Relaxed point defects in Cu2HgSiTe3Se (Cm)

Each is one defect in a periodic cell, named by the atoms that it adds and removes. Nearby atoms may have rearranged, and its site needn't be the most stable one. Unless it was free, the lattice is the bulk crystal's, which may come from another functional.

Se in place of one Si atom (Cu12Hg6Se7Si5Te18, charge +1, atomic moments summing to 0.8 μB), relaxed in r2SCAN+rVV10:
48
Lattice="4.1912 8.5429 -5.757 4.3191 8.5429 5.7575 8.5103 -8.5429 0.0006" pbc="T T T"
Se 4.259 8.54 -4.758
Se 8.318 4.253 -4.422
Se 10.872 -0.053 -2.997
Si 6.475 4.292 -3.007
Hg 6.324 8.543 -3.017
Hg 10.643 4.195 -2.874
Hg 2.207 4.401 -2.881
Te 6.34 -2.279 -1.396
Te 2.154 1.98 -1.428
Te 6.338 2.338 -1.398
Te 6.294 6.244 -1.384
Te 14.846 6.194 -1.382
Te 10.573 6.579 -1.406
Te 10.55 10.495 -1.38
Te 6.327 10.832 -1.383
Te 10.538 1.987 -1.178
Te 10.552 -2.018 -1.107
Cu 8.5 -6.48 -0.137
Cu 8.549 15.009 -0.123
Cu 4.243 -2.273 0.047
Cu 4.222 2.218 0.008
Cu 12.678 6.291 -0.019
Cu 8.429 6.539 -0.032
Cu 8.431 10.562 0.022
Cu 12.674 10.838 -0.045
Cu 8.36 -2.064 0.135
Cu 8.373 2.021 0.11
Cu 12.716 2.267 0.061
Cu 4.215 6.231 0.118
Te 12.903 8.572 1.022
Te 8.745 -4.334 1.231
Te 4.509 -0.013 1.218
Te 8.799 4.307 1.176
Te 4.535 8.533 1.232
Te 8.765 12.819 1.19
Se 12.688 4.296 1.338
Se 8.39 8.528 1.303
Se 8.384 -0.021 1.392
Se 4.136 4.193 1.358
Si 10.838 4.324 2.728
Si 6.583 8.555 2.735
Si 6.534 -0.006 2.759
Si 2.293 4.237 2.763
Hg 6.486 4.246 2.798
Hg 10.751 8.58 2.771
Hg 10.77 0.01 2.883
Te 10.647 2.384 4.342
Te 6.516 6.574 4.323

Te in place of one Cu atom (Cu11Hg6Se6Si6Te19, charge +3), relaxed in r2SCAN+rVV10:
48
Lattice="4.1912 8.5429 -5.757 4.3191 8.5429 5.7575 8.5103 -8.5429 0.0006" pbc="T T T"
Se 8.284 4.247 -4.434
Se 4.146 8.046 -4.17
Si 10.723 -0.062 -2.962
Si 6.457 4.258 -3.006
Hg 10.56 4.306 -2.891
Hg 6.681 8.501 -2.763
Te 2.323 2.071 -1.506
Te 6.29 -2.278 -1.384
Te 10.599 1.953 -1.417
Te 6.363 2.321 -1.375
Te 14.823 6.206 -1.363
Te 10.597 6.635 -1.377
Te 10.554 10.488 -1.357
Te 6.309 10.876 -1.417
Te 10.598 -1.93 -1.294
Te 6.306 6.169 -1.348
Cu 8.397 -1.755 -0.103
Cu 4.173 -2.288 0.029
Cu 8.483 2.058 -0.014
Cu 12.693 2.244 -0.033
Cu 12.683 6.295 0
Cu 8.44 6.534 -0.033
Cu 8.396 10.427 -0.029
Cu 8.452 14.842 -0.039
Cu 4.285 2.237 0.08
Cu 4.207 6.282 0.074
Cu 12.647 10.769 0.064
Te 8.386 -6.603 0.164
Te 4.568 -0.034 1.182
Te 8.762 4.299 1.178
Te 13.065 8.517 1.182
Te 4.541 8.57 1.178
Te 8.755 12.65 1.196
Te 8.76 -3.912 1.258
Se 4.174 4.261 1.345
Se 12.636 4.254 1.258
Se 8.389 8.477 1.348
Se 8.422 0.092 1.365
Si 6.573 0.025 2.749
Si 2.362 4.284 2.749
Si 10.813 4.412 2.66
Hg 14.918 4.526 2.663
Si 6.551 8.497 2.74
Hg 10.803 -0.117 2.773
Hg 10.769 8.583 2.798
Hg 6.509 4.275 2.87
Te 10.383 2.375 4.143
Te 6.4 6.606 4.403

Te in place of one Cu atom (Cu11Hg6Se6Si6Te19, charge +1), loosely relaxed in r2SCAN+rVV10:
48
Lattice="4.1912 8.5429 -5.757 4.3191 8.5429 5.7575 8.5103 -8.5429 0.0006" pbc="T T T"
Se 8.188 4.231 -4.543
Se 4.103 8.285 -4.286
Si 10.738 -0.151 -2.981
Si 6.426 4.241 -3.047
Hg 6.587 8.528 -2.885
Hg 2.167 4.098 -2.817
Hg 10.201 4.082 -2.766
Te 6.358 10.915 -1.479
Te 6.367 -2.28 -1.387
Te 10.591 -2.063 -1.361
Te 1.926 1.766 -1.371
Te 6.33 2.327 -1.394
Te 6.349 6.189 -1.41
Te 10.616 6.552 -1.44
Te 10.526 10.435 -1.407
Te 10.588 1.778 -1.288
Te 14.97 6.249 -1.303
Cu 8.459 -1.737 -0.085
Cu 4.106 2.194 -0.139
Cu 12.75 2.271 -0.054
Cu 8.485 6.529 -0.079
Cu 4.21 -2.259 -0.031
Cu 8.41 2.057 0.02
Cu 4.222 6.252 -0.004
Cu 12.733 6.294 -0.047
Cu 8.406 10.499 -0.018
Cu 12.632 10.745 -0.049
Cu 8.59 14.945 0.025
Te 7.831 -5.966 0.765
Te 4.564 -0.017 1.123
Te 4.64 8.535 1.077
Se 4.229 4.195 1.221
Te 8.816 4.314 1.159
Te 13.065 8.524 1.154
Te 8.709 12.714 1.226
Se 12.719 4.267 1.26
Se 8.453 8.488 1.281
Se 8.475 0.13 1.432
Te 8.785 -3.535 1.712
Si 10.889 4.405 2.633
Si 6.569 -0.025 2.706
Si 2.502 4.359 2.717
Si 6.631 8.496 2.688
Hg 11.034 -0.072 2.837
Hg 6.529 4.192 2.782
Hg 10.775 8.58 2.785
Te 10.478 2.398 4.155
Te 6.452 6.531 4.291

Te in place of one Cu atom (Cu11Hg6Se6Si6Te19, charge +2, atomic moments summing to 0.7 μB), loosely relaxed in r2SCAN+rVV10:
48
Lattice="4.1912 8.5429 -5.757 4.3191 8.5429 5.7575 8.5103 -8.5429 0.0006" pbc="T T T"
Se 8.281 4.244 -4.489
Se 4.161 8.239 -4.238
Si 10.751 -0.125 -2.984
Si 6.472 4.267 -3.047
Hg 2.197 4.134 -2.845
Hg 6.725 8.514 -2.813
Hg 10.368 4.207 -2.742
Te 6.329 -2.288 -1.407
Te 10.584 -2.037 -1.37
Te 2.034 1.821 -1.352
Te 6.355 2.338 -1.416
Te 6.328 6.187 -1.386
Te 10.617 6.632 -1.382
Te 10.514 10.469 -1.405
Te 6.324 10.888 -1.445
Te 10.594 1.839 -1.336
Te 14.912 6.221 -1.32
Cu 8.426 -1.738 -0.124
Cu 4.197 2.215 -0.079
Cu 8.456 6.556 -0.055
Cu 4.19 -2.281 -0.021
Cu 8.436 2.055 -0.002
Cu 12.715 2.253 -0.019
Cu 4.193 6.261 0.013
Cu 12.724 6.285 -0.007
Cu 8.397 10.512 -0.011
Cu 12.585 10.761 0.015
Cu 8.551 14.957 -0.001
Te 7.816 -6.223 0.613
Te 4.597 -0.027 1.115
Te 8.808 4.318 1.139
Te 4.6 8.532 1.121
Te 13.077 8.523 1.158
Te 8.749 12.735 1.203
Se 4.193 4.216 1.258
Se 12.722 4.253 1.274
Se 8.433 8.512 1.304
Se 8.469 0.105 1.386
Te 8.746 -3.686 1.525
Si 10.874 4.399 2.619
Si 6.589 0.005 2.711
Si 2.437 4.314 2.736
Si 6.614 8.509 2.713
Hg 10.941 -0.102 2.811
Hg 6.528 4.22 2.776
Hg 10.782 8.579 2.783
Te 10.353 2.381 4.091
Te 6.438 6.54 4.308

Te in place of one Hg atom (Cu12Hg5Se6Si6Te19, charge +2), relaxed in r2SCAN+rVV10:
48
Lattice="4.1912 8.5429 -5.757 4.3191 8.5429 5.7575 8.5103 -8.5429 0.0006" pbc="T T T"
Se 12.264 0.003 -4.622
Se 8.337 4.237 -4.466
Si 6.508 4.25 -3.08
Te 6.25 8.55 -3.119
Si 10.6 0.014 -3.004
Hg 10.648 4.288 -2.917
Hg 6.381 0.01 -2.802
Te 10.654 -1.934 -1.393
Te 2.084 1.952 -1.359
Te 10.599 1.957 -1.377
Te 6.419 6.209 -1.353
Te 14.845 6.155 -1.365
Te 10.618 6.609 -1.381
Te 10.574 10.504 -1.369
Te 6.409 -2.369 -1.337
Te 6.394 2.424 -1.323
Te 6.401 10.894 -1.348
Cu 8.424 -6.486 -0.034
Cu 4.245 -2.27 0.003
Cu 8.55 -2.025 0.015
Cu 4.213 2.235 -0.01
Cu 12.745 2.231 -0.011
Cu 4.272 6.274 -0.011
Cu 12.711 6.299 0.032
Cu 12.714 10.768 -0.021
Cu 8.474 15.04 -0.041
Cu 8.505 1.995 0.06
Cu 8.501 6.55 0.059
Cu 8.469 10.542 0.088
Te 4.693 -0.011 1.129
Te 8.752 -4.28 1.199
Te 8.757 4.275 1.208
Te 4.534 8.524 1.198
Te 12.908 8.547 1.227
Te 8.743 12.832 1.22
Se 8.41 -0.029 1.327
Se 12.623 4.245 1.3
Se 4.151 4.253 1.299
Se 8.398 8.535 1.394
Si 2.299 4.287 2.68
Si 10.795 4.275 2.731
Si 6.625 0.012 2.788
Hg 10.749 -0.022 2.81
Hg 14.911 4.276 2.842
Si 6.543 8.554 2.77
Hg 6.477 4.291 2.857
Te 10.647 2.315 4.338
Te 6.445 6.615 4.394

Te in place of one Hg atom (Cu12Hg5Se6Si6Te19, charge +1, atomic moments summing to 0.7 μB), relaxed in r2SCAN+rVV10:
48
Lattice="4.1912 8.5429 -5.757 4.3191 8.5429 5.7575 8.5103 -8.5429 0.0006" pbc="T T T"
Se 12.179 -0.001 -4.754
Se 8.325 4.226 -4.466
Si 10.582 0.016 -3.044
Si 6.519 4.211 -3.034
Hg 10.64 4.295 -2.946
Te 5.739 8.559 -2.904
Hg 6.345 0.003 -2.815
Te 10.678 -1.927 -1.411
Te 2.119 1.939 -1.365
Te 10.64 1.96 -1.402
Te 6.438 6.155 -1.352
Te 14.875 6.187 -1.38
Te 10.655 6.615 -1.418
Te 10.619 10.498 -1.408
Te 6.386 -2.344 -1.311
Te 6.404 2.355 -1.297
Te 6.418 10.956 -1.329
Cu 8.463 -6.435 -0.063
Cu 8.528 14.979 -0.05
Cu 8.561 -2.009 -0.008
Cu 4.239 2.178 0.04
Cu 12.754 2.266 0.021
Cu 4.284 6.245 0.003
Cu 12.729 6.291 0.005
Cu 8.549 6.543 0.011
Cu 8.526 10.525 0.048
Cu 12.732 10.764 -0.024
Cu 4.258 -2.222 0.084
Cu 8.553 2.004 0.05
Te 8.776 -4.258 1.203
Te 8.775 4.291 1.197
Te 4.551 8.527 1.17
Te 12.866 8.537 1.219
Te 8.77 12.793 1.236
Te 4.552 -0.009 1.288
Se 8.461 -0.022 1.321
Se 4.145 4.236 1.303
Se 12.618 4.272 1.326
Se 8.403 8.52 1.354
Si 6.623 0.012 2.717
Si 2.313 4.296 2.7
Si 10.783 4.313 2.746
Si 6.555 8.55 2.747
Hg 10.799 -0.009 2.827
Hg 6.472 4.299 2.838
Hg 6.41 12.808 2.84
Te 10.661 2.339 4.327
Te 6.485 6.618 4.385

Te in place of one Si atom (Cu12Hg6Se6Si5Te19, charge +2), relaxed in r2SCAN+rVV10:
48
Lattice="4.1912 8.5429 -5.757 4.3191 8.5429 5.7575 8.5103 -8.5429 0.0006" pbc="T T T"
Se 4.348 8.498 -4.829
Se 8.312 4.257 -4.428
Te 10.914 0.001 -2.987
Si 6.472 4.297 -3.009
Hg 6.395 8.534 -2.991
Hg 10.641 4.277 -2.915
Hg 2.235 4.367 -2.914
Te 6.329 -2.283 -1.399
Te 2.157 1.976 -1.433
Te 6.327 2.347 -1.397
Te 6.277 6.239 -1.375
Te 14.835 6.194 -1.388
Te 10.57 6.61 -1.391
Te 10.548 10.485 -1.377
Te 6.303 10.822 -1.381
Te 10.525 -2.089 -1.073
Te 10.502 2.138 -1.096
Cu 8.496 -6.497 -0.151
Cu 8.557 14.965 -0.175
Cu 4.234 -2.271 0.046
Cu 4.212 2.225 0.011
Cu 12.678 6.287 -0.019
Cu 8.42 6.536 -0.033
Cu 8.418 10.554 0.006
Cu 12.671 10.841 -0.044
Cu 8.324 -2.08 0.148
Cu 12.716 2.277 0.086
Cu 4.202 6.218 0.136
Cu 8.318 2.03 0.155
Te 12.887 8.573 1.018
Te 8.748 -4.357 1.218
Te 4.531 -0.009 1.205
Te 8.812 4.32 1.186
Te 4.529 8.532 1.223
Te 8.775 12.806 1.171
Se 8.383 8.53 1.292
Se 8.402 -0.031 1.389
Se 4.135 4.182 1.376
Se 12.712 4.309 1.359
Si 6.549 -0.002 2.749
Si 10.86 4.318 2.738
Si 6.576 8.558 2.725
Si 2.289 4.23 2.773
Hg 6.484 4.221 2.793
Hg 10.712 8.585 2.793
Hg 10.782 0.007 2.881
Te 10.64 2.376 4.344
Te 6.531 6.563 4.295

Cu in place of one Se atom (Cu13Hg6Se5Si6Te18, charge +1), relaxed in r2SCAN+rVV10:
48
Lattice="4.1912 8.5429 -5.757 4.3191 8.5429 5.7575 8.5103 -8.5429 0.0006" pbc="T T T"
Cu 12.4 0.02 -4.786
Se 8.306 4.248 -4.413
Hg 5.97 8.528 -3.299
Si 10.86 -0.008 -3.098
Si 6.487 4.274 -2.986
Hg 10.564 -4.252 -2.827
Hg 10.603 4.238 -2.837
Te 6.351 6.311 -1.472
Te 6.354 10.767 -1.477
Te 6.38 -2.301 -1.362
Te 10.626 -1.903 -1.373
Te 10.594 1.882 -1.38
Te 6.384 2.34 -1.352
Te 10.652 6.602 -1.35
Te 2.148 1.904 -1.336
Te 14.867 6.242 -1.314
Te 10.605 10.516 -1.327
Cu 8.517 -6.276 -0.127
Cu 12.747 2.229 -0.051
Cu 8.58 14.843 -0.142
Cu 8.487 -2 0.048
Cu 4.265 6.244 -0.038
Cu 8.461 6.54 -0.044
Cu 8.423 10.555 -0.005
Cu 12.716 10.776 0.047
Cu 4.303 -2.244 0.101
Cu 8.472 2.012 0.088
Cu 4.278 2.188 0.057
Cu 12.723 6.271 0.082
Te 8.759 4.297 1.214
Te 4.515 8.517 1.192
Te 13.03 8.535 1.206
Te 8.782 -4.216 1.297
Te 4.495 -0.012 1.327
Se 4.143 4.244 1.305
Se 12.639 4.207 1.322
Se 8.38 8.526 1.313
Te 8.699 12.77 1.288
Se 8.4 -0.007 1.386
Si 6.542 8.533 2.727
Si 6.566 0.023 2.8
Hg 10.757 0.009 2.836
Si 2.354 4.263 2.784
Hg 6.425 4.274 2.829
Si 10.815 4.311 2.753
Hg 10.729 8.573 2.823
Te 10.649 2.337 4.395
Te 6.539 6.615 4.395

Cu in place of one Se atom (Cu13Hg6Se5Si6Te18, charge -1), relaxed in r2SCAN+rVV10:
48
Lattice="4.1912 8.5429 -5.757 4.3191 8.5429 5.7575 8.5103 -8.5429 0.0006" pbc="T T T"
Cu 11.969 0.1 -4.956
Se 8.296 4.237 -4.374
Hg 5.704 8.079 -3.93
Si 10.68 0.117 -3.127
Si 6.479 4.268 -2.929
Hg 2.148 4.373 -2.883
Hg 6.205 -0.005 -2.802
Hg 10.61 4.237 -2.833
Te 6.353 10.646 -1.624
Te 6.4 6.335 -1.484
Te 10.654 -1.837 -1.403
Te 2.224 1.955 -1.398
Te 10.697 6.605 -1.355
Te 10.616 10.516 -1.364
Te 6.387 -2.364 -1.266
Te 10.599 1.929 -1.306
Te 6.372 2.347 -1.275
Te 14.995 6.277 -1.173
Cu 8.629 -6.272 -0.103
Cu 12.838 2.252 -0.067
Cu 8.381 10.564 -0.087
Cu 8.558 -2.017 0.03
Cu 4.298 6.299 -0.046
Cu 8.495 6.553 -0.043
Cu 8.754 15.058 0.022
Cu 4.258 -2.24 0.138
Cu 8.499 2.028 0.102
Cu 4.266 2.201 0.139
Cu 12.78 6.297 0.112
Cu 12.706 10.752 0.086
Te 8.851 4.303 1.24
Te 4.512 8.551 1.216
Te 8.777 12.785 1.227
Se 4.114 4.3 1.317
Te 12.782 8.539 1.348
Se 8.363 8.555 1.289
Te 8.82 -4.205 1.355
Te 4.501 -0.011 1.386
Se 8.431 -0.009 1.373
Se 12.667 4.208 1.35
Hg 6.458 4.201 2.718
Si 6.551 8.539 2.724
Si 6.58 0.006 2.78
Hg 10.729 -0.036 2.846
Si 10.86 4.257 2.829
Si 2.373 4.261 2.879
Te 6.592 6.545 4.267
Te 10.705 2.26 4.513

Cu in place of one Se atom (Cu13Hg6Se5Si6Te18, charge -3), loosely relaxed in r2SCAN+rVV10:
48
Lattice="4.1912 8.5429 -5.757 4.3191 8.5429 5.7575 8.5103 -8.5429 0.0006" pbc="T T T"
Cu 11.78 -0.114 -4.956
Se 8.319 4.224 -4.358
Hg 5.567 8.623 -3.905
Si 10.625 0.162 -3.065
Hg 10.735 4.206 -2.938
Si 6.507 4.302 -2.899
Si 14.83 4.417 -2.812
Hg 6.098 0.11 -2.725
Te 6.402 10.636 -1.623
Te 2.227 1.948 -1.499
Te 6.418 6.42 -1.55
Te 10.667 -1.852 -1.395
Te 10.797 6.554 -1.362
Te 10.671 10.521 -1.419
Te 6.406 -2.331 -1.328
Te 10.575 1.973 -1.251
Te 6.352 2.421 -1.187
Te 15.2 6.626 -0.749
Cu 8.647 -6.624 -0.119
Cu 12.878 2.204 -0.096
Cu 4.343 6.263 -0.06
Cu 8.548 6.512 -0.107
Cu 8.459 10.568 -0.113
Cu 8.571 -2.144 0.002
Cu 12.769 10.767 0.034
Cu 4.333 -2.268 0.158
Cu 8.485 2.018 0.158
Cu 4.181 2.16 0.162
Cu 12.848 6.382 0.226
Cu 9.066 15.147 0.176
Te 8.738 -4.451 1.121
Te 4.485 8.51 1.237
Se 8.372 8.524 1.243
Te 8.849 12.796 1.213
Se 8.426 -0.094 1.336
Se 12.65 4.201 1.317
Se 3.965 4.27 1.272
Te 8.795 4.316 1.287
Te 4.498 -0.046 1.413
Te 12.675 8.639 1.452
Hg 6.229 4.211 2.62
Si 6.563 8.503 2.682
Si 6.598 -0.034 2.774
Si 10.846 4.25 2.821
Hg 14.98 4.409 2.778
Hg 10.66 -0.224 2.872
Te 6.692 6.521 4.238
Te 10.719 2.209 4.388

Cu in place of one Se atom (Cu13Hg6Se5Si6Te18, charge -2, atomic moments summing to 0.6 μB), relaxed in r2SCAN+rVV10:
48
Lattice="4.1912 8.5429 -5.757 4.3191 8.5429 5.7575 8.5103 -8.5429 0.0006" pbc="T T T"
Cu 11.735 -0.151 -5.058
Se 8.314 4.242 -4.37
Hg 5.555 8.532 -3.983
Si 10.649 0.106 -3.111
Hg 10.655 -4.16 -2.928
Hg 10.681 4.233 -2.883
Si 6.504 4.301 -2.912
Hg 6.139 0.065 -2.751
Te 6.4 6.418 -1.557
Te 6.397 10.658 -1.601
Te 10.652 -1.857 -1.394
Te 2.209 1.958 -1.446
Te 10.735 6.584 -1.356
Te 10.658 10.524 -1.392
Te 6.385 -2.343 -1.291
Te 10.603 1.94 -1.302
Te 6.384 2.4 -1.224
Te 15.098 6.461 -0.947
Cu 12.858 2.225 -0.073
Cu 4.333 6.285 -0.07
Cu 8.498 6.524 -0.081
Cu 8.445 10.556 -0.089
Cu 8.649 -6.556 -0.01
Cu 8.55 -2.098 0.018
Cu 8.521 2.007 0.131
Cu 4.233 2.17 0.119
Cu 12.748 10.769 0.061
Cu 8.933 15.054 0.089
Cu 4.294 -2.231 0.164
Cu 12.798 6.356 0.183
Te 8.788 -4.344 1.241
Te 4.496 8.527 1.231
Te 8.816 12.779 1.238
Se 12.658 4.209 1.332
Se 4.069 4.281 1.281
Te 8.834 4.3 1.258
Se 8.367 8.532 1.271
Se 8.432 -0.064 1.358
Te 4.479 -0.012 1.421
Te 12.71 8.603 1.413
Hg 6.37 4.207 2.666
Si 6.554 8.532 2.707
Si 6.588 -0.01 2.774
Si 10.858 4.257 2.834
Hg 10.695 -0.087 2.872
Si 2.298 4.324 2.89
Te 6.656 6.539 4.248
Te 10.744 2.252 4.491

Cu in place of one Te atom (Cu13Hg6Se6Si6Te17, charge -1), relaxed in r2SCAN+rVV10:
48
Lattice="4.1912 8.5429 -5.757 4.3191 8.5429 5.7575 8.5103 -8.5429 0.0006" pbc="T T T"
Se 12.551 -0.009 -4.35
Se 8.237 4.119 -4.319
Hg 7.123 9.01 -3.752
Si 10.709 0.001 -3.026
Hg 6.385 0.096 -2.852
Si 6.393 4.285 -2.883
Hg 10.709 4.283 -2.859
Te 6.406 6.444 -1.627
Te 10.573 10.371 -1.571
Te 10.608 6.671 -1.491
Te 6.37 10.81 -1.452
Te 10.663 -1.952 -1.403
Te 10.588 1.936 -1.366
Te 2.027 1.98 -1.384
Te 14.885 6.228 -1.315
Te 6.343 -2.192 -1.163
Te 6.258 2.315 -1.139
Cu 4.372 6.271 -0.098
Cu 8.451 6.529 -0.09
Cu 8.501 10.508 -0.064
Cu 12.633 10.751 -0.05
Cu 4.117 -2.556 -0.015
Cu 12.759 2.24 -0.025
Cu 12.679 6.299 -0.028
Cu 8.408 -6.562 0.063
Cu 8.586 -2.008 0.07
Cu 8.484 2.011 0.083
Cu 8.462 15.05 0.13
Cu 4.047 2.116 0.183
Cu 5.013 -0.237 0.708
Te 8.816 -4.282 1.235
Te 8.768 4.34 1.217
Te 4.585 8.53 1.194
Te 12.948 8.529 1.227
Te 8.77 12.73 1.211
Se 4.154 4.261 1.334
Se 12.58 4.271 1.299
Se 8.429 8.509 1.327
Se 8.655 -0.002 1.386
Si 6.558 -0.095 2.368
Si 6.597 8.572 2.749
Si 2.33 4.287 2.8
Hg 14.917 4.288 2.757
Si 10.775 4.377 2.802
Hg 10.899 0.032 2.924
Hg 6.491 4.29 2.911
Te 10.639 2.406 4.408
Te 6.397 6.656 4.447

Cu in place of one Te atom (Cu13Hg6Se6Si6Te17, charge -3), relaxed in r2SCAN+rVV10:
48
Lattice="4.1912 8.5429 -5.757 4.3191 8.5429 5.7575 8.5103 -8.5429 0.0006" pbc="T T T"
Se 12.483 -0.066 -4.375
Se 8.143 4.267 -4.291
Hg 7.093 8.654 -3.867
Si 10.638 -0.083 -3.052
Hg 10.611 4.339 -2.887
Si 6.345 4.244 -2.82
Hg 6.366 -0.137 -2.74
Te 6.439 10.64 -1.647
Te 10.562 1.903 -1.465
Te 6.304 6.394 -1.537
Te 10.574 6.747 -1.526
Te 10.504 -2.014 -1.39
Te 1.992 1.933 -1.389
Te 14.856 6.2 -1.397
Te 10.641 10.511 -1.364
Te 6.288 2.257 -1.146
Te 6.016 -2.023 -0.741
Cu 12.816 2.039 -0.274
Cu 4.22 6.195 -0.081
Cu 12.653 6.218 -0.107
Cu 8.428 6.516 -0.096
Cu 8.431 10.493 -0.043
Cu 8.386 -6.563 0.086
Cu 8.55 2.026 0.108
Cu 4.045 2.122 0.102
Cu 12.71 10.784 0.109
Cu 8.375 14.981 0.116
Cu 8.433 -1.907 0.164
Cu 3.715 -2.063 0.399
Cu 5.177 -0.127 0.813
Se 12.668 4.05 0.996
Te 8.788 -4.262 1.245
Te 8.9 4.351 1.19
Te 12.868 8.446 1.226
Te 4.502 8.465 1.173
Se 4.158 4.197 1.326
Te 8.693 12.704 1.281
Se 8.383 8.484 1.353
Se 8.707 0.076 1.507
Si 6.599 0.182 2.501
Hg 14.737 4.254 2.671
Si 6.517 8.518 2.733
Si 2.327 4.228 2.757
Hg 6.656 4.24 2.812
Si 11.077 4.66 2.755
Hg 10.952 0.204 3.071
Te 6.257 6.564 4.341
Te 10.646 2.562 4.45

Cu in place of one Si atom (Cu13Hg6Se6Si5Te18, charge -3), loosely relaxed in r2SCAN+rVV10:
48
Lattice="4.1912 8.5429 -5.757 4.3191 8.5429 5.7575 8.5103 -8.5429 0.0006" pbc="T T T"
Se 12.548 -0.008 -4.531
Se 8.305 4.232 -4.437
Hg 6.195 8.564 -3.11
Cu 10.749 0.01 -3.03
Si 6.484 4.275 -3.013
Hg 10.681 -4.119 -2.772
Hg 10.63 4.159 -2.77
Te 6.36 -2.309 -1.357
Te 2.12 1.957 -1.429
Te 6.369 2.326 -1.378
Te 6.33 6.244 -1.405
Te 14.832 6.201 -1.362
Te 10.591 6.614 -1.432
Te 10.586 10.517 -1.406
Te 6.35 10.842 -1.378
Te 10.633 -1.853 -1.332
Te 10.631 1.889 -1.33
Cu 8.505 -6.545 -0.029
Cu 4.215 -2.276 0.025
Cu 8.52 -2.085 0.018
Cu 8.505 2.009 0.008
Cu 4.222 2.224 -0.004
Cu 12.71 2.277 0.042
Cu 4.19 6.225 0.023
Cu 12.676 6.339 0.019
Cu 8.454 6.528 -0.024
Cu 8.46 10.56 0.014
Cu 12.718 10.744 -0.009
Cu 8.468 15.058 0.001
Te 4.506 -0.01 1.234
Te 8.781 4.284 1.196
Te 4.532 8.517 1.198
Te 13.055 8.549 1.192
Te 8.763 12.809 1.218
Te 8.73 -4.324 1.252
Se 8.381 -0.031 1.308
Se 8.385 8.522 1.32
Se 4.119 4.211 1.355
Se 12.663 4.305 1.35
Si 6.552 0.019 2.734
Si 10.821 4.307 2.741
Si 6.556 8.546 2.734
Hg 10.826 8.548 2.731
Hg 10.723 -0.002 2.831
Si 2.268 4.247 2.756
Hg 6.49 4.31 2.811
Te 10.678 2.354 4.367
Te 6.423 6.618 4.37

Cu in place of one Si atom (Cu13Hg6Se6Si5Te18, charge -2, atomic moments summing to 0.8 μB), relaxed in r2SCAN+rVV10:
48
Lattice="4.1912 8.5429 -5.757 4.3191 8.5429 5.7575 8.5103 -8.5429 0.0006" pbc="T T T"
Se 12.556 -0.015 -4.535
Se 8.314 4.224 -4.422
Hg 6.21 8.575 -3.099
Cu 10.762 0.032 -3.038
Si 6.482 4.267 -3.011
Hg 10.653 4.171 -2.782
Hg 2.167 4.413 -2.796
Te 10.604 -1.853 -1.354
Te 2.126 1.962 -1.428
Te 6.374 2.324 -1.373
Te 6.33 6.249 -1.414
Te 14.827 6.207 -1.367
Te 10.581 6.612 -1.426
Te 10.594 10.512 -1.385
Te 6.35 10.846 -1.386
Te 6.355 -2.302 -1.348
Te 10.629 1.894 -1.33
Cu 8.509 -6.552 -0.035
Cu 4.218 -2.283 0.038
Cu 8.519 -2.095 0.02
Cu 8.51 2.007 0.021
Cu 4.226 2.222 -0.001
Cu 12.714 2.278 0.041
Cu 4.19 6.237 -0.001
Cu 12.663 6.326 0.014
Cu 8.446 6.528 -0.017
Cu 8.459 10.559 0.013
Cu 12.721 10.737 0.007
Cu 8.464 15.059 -0.014
Te 8.736 -4.331 1.242
Te 4.504 -0.008 1.241
Te 8.779 4.284 1.202
Te 4.528 8.524 1.197
Te 13.04 8.519 1.206
Te 8.761 12.814 1.211
Se 8.38 -0.035 1.312
Se 4.122 4.229 1.332
Se 8.387 8.524 1.316
Se 12.658 4.297 1.352
Si 6.558 0.02 2.74
Si 6.56 8.548 2.734
Hg 10.803 8.55 2.748
Hg 10.722 -0.002 2.828
Si 2.278 4.259 2.752
Hg 6.486 4.313 2.814
Si 10.819 4.313 2.752
Te 10.677 2.345 4.367
Te 6.429 6.621 4.375

Hg in place of one Se atom (Cu12Hg7Se5Si6Te18, charge +2), relaxed in r2SCAN+rVV10:
48
Lattice="4.1912 8.5429 -5.757 4.3191 8.5429 5.7575 8.5103 -8.5429 0.0006" pbc="T T T"
Hg 12.676 0.011 -4.55
Se 8.302 4.247 -4.448
Si 6.488 4.272 -3.022
Si 10.607 -0.019 -2.903
Hg 10.569 4.259 -2.879
Hg 6.591 8.54 -2.922
Te 6.388 -2.313 -1.387
Te 2.192 1.924 -1.405
Te 6.393 2.341 -1.394
Te 6.302 6.235 -1.404
Te 14.838 6.233 -1.359
Te 10.632 6.596 -1.37
Te 6.297 10.841 -1.4
Te 10.559 -1.974 -1.307
Te 10.524 1.94 -1.323
Te 10.585 10.505 -1.339
Cu 8.545 -6.26 -0.262
Cu 8.58 14.819 -0.275
Cu 8.448 6.539 -0.057
Cu 4.289 -2.278 0.043
Cu 4.285 2.228 0.016
Cu 12.674 2.222 -0.003
Cu 4.2 6.244 0.021
Cu 8.41 10.602 -0.008
Cu 12.714 10.772 0.021
Cu 8.433 -2.05 0.113
Cu 8.414 2.046 0.147
Cu 12.71 6.28 0.058
Te 4.604 -0.015 1.19
Te 8.751 4.327 1.222
Te 4.504 8.514 1.182
Te 12.987 8.534 1.2
Te 8.746 -4.292 1.278
Se 4.126 4.228 1.32
Se 12.628 4.225 1.307
Se 8.377 8.543 1.261
Te 8.709 12.823 1.255
Se 8.411 -0.013 1.368
Si 10.807 4.303 2.736
Si 6.552 8.543 2.685
Si 6.591 0.018 2.791
Hg 10.759 0.007 2.834
Si 2.318 4.265 2.761
Hg 6.424 4.253 2.831
Hg 10.653 8.559 2.806
Hg 14.884 4.299 2.855
Te 6.552 6.619 4.335
Te 10.638 2.338 4.359
